Relaxed crystal structures

LiSrNb2O6F (I-4m2), relaxed in r2SCAN:
{"group": "I-4m2", "cell": {"a": 3.827, "c": 20.313}, "sites": [["Li", "2a", 0, 0, 0], ["Sr", "2c", 0, 0.5, 0.25], ["Nb", "4f", 0, 0.5, 0.6307], ["O", "4e", 0, 0, 0.1552], ["O", "4e", 0, 0, 0.3429], ["O", "4f", 0, 0.5, 0.5437], ["F", "2d", 0, 0.5, 0.75]]}

LiNbF6 (C2/m), relaxed in r2SCAN:
{"group": "C2/m", "cell": {"a": 9.297, "b": 5.529, "c": 5.356, "beta": 125.16}, "sites": [["Li", "2a", 0, 0, 0], ["Nb", "2d", 0, 0.5, 0.5], ["F", "4i", 0.2574, 0, 0.3462], ["F", "8j", 0.0441, 0.2566, 0.7875]]}

LiNbF6 (P42/m), relaxed in r2SCAN:
{"group": "P4_2/m", "cell": {"a": 5.097, "c": 9.757}, "sites": [["Nb", "2c", 0, 0.5, 0], ["Li", "2e", 0, 0, 0.25], ["F", "8k", 0.8683, 0.2697, 0.14], ["F", "4j", 0.311, 0.3037, 0]]}

LiNbF6 (C2221), relaxed in r2SCAN:
{"group": "C222_1", "cell": {"a": 5.599, "b": 9.486, "c": 9.543}, "sites": [["Nb", "4a", 0.0786, 0, 0], ["Li", "4b", 0, 0.3136, 0.25], ["F", "8c", 0.0868, 0.1617, 0.1191], ["F", "8c", 0.3241, 0.9146, 0.1125], ["F", "8c", 0.8443, 0.9167, 0.114]]}

LiTaF6 (P42/m), relaxed in r2SCAN:
{"group": "P4_2/m", "cell": {"a": 5.1, "c": 9.758}, "sites": [["Ta", "2c", 0, 0.5, 0], ["Li", "2e", 0, 0, 0.25], ["F", "8k", 0.8685, 0.2698, 0.14], ["F", "4j", 0.3118, 0.3032, 0]]}

LiReO2F4 (C2221), relaxed in r2SCAN:
{"group": "C222_1", "cell": {"a": 5.506, "b": 9.31, "c": 9.385}, "sites": [["Re", "4a", 0.0456, 0, 0], ["Li", "4b", 0, 0.3302, 0.25], ["F", "8c", 0.0966, 0.1582, 0.1207], ["F", "8c", 0.3242, 0.9175, 0.1048], ["O", "8c", 0.8515, 0.9152, 0.1113]]}

LiBiF6 (P42/m), relaxed in r2SCAN:
{"group": "P4_2/m", "cell": {"a": 5.126, "c": 9.902}, "sites": [["Bi", "2c", 0, 0.5, 0], ["Li", "2e", 0, 0, 0.25], ["F", "8k", 0.853, 0.2654, 0.1455], ["F", "4j", 0.3157, 0.2802, 0]]}
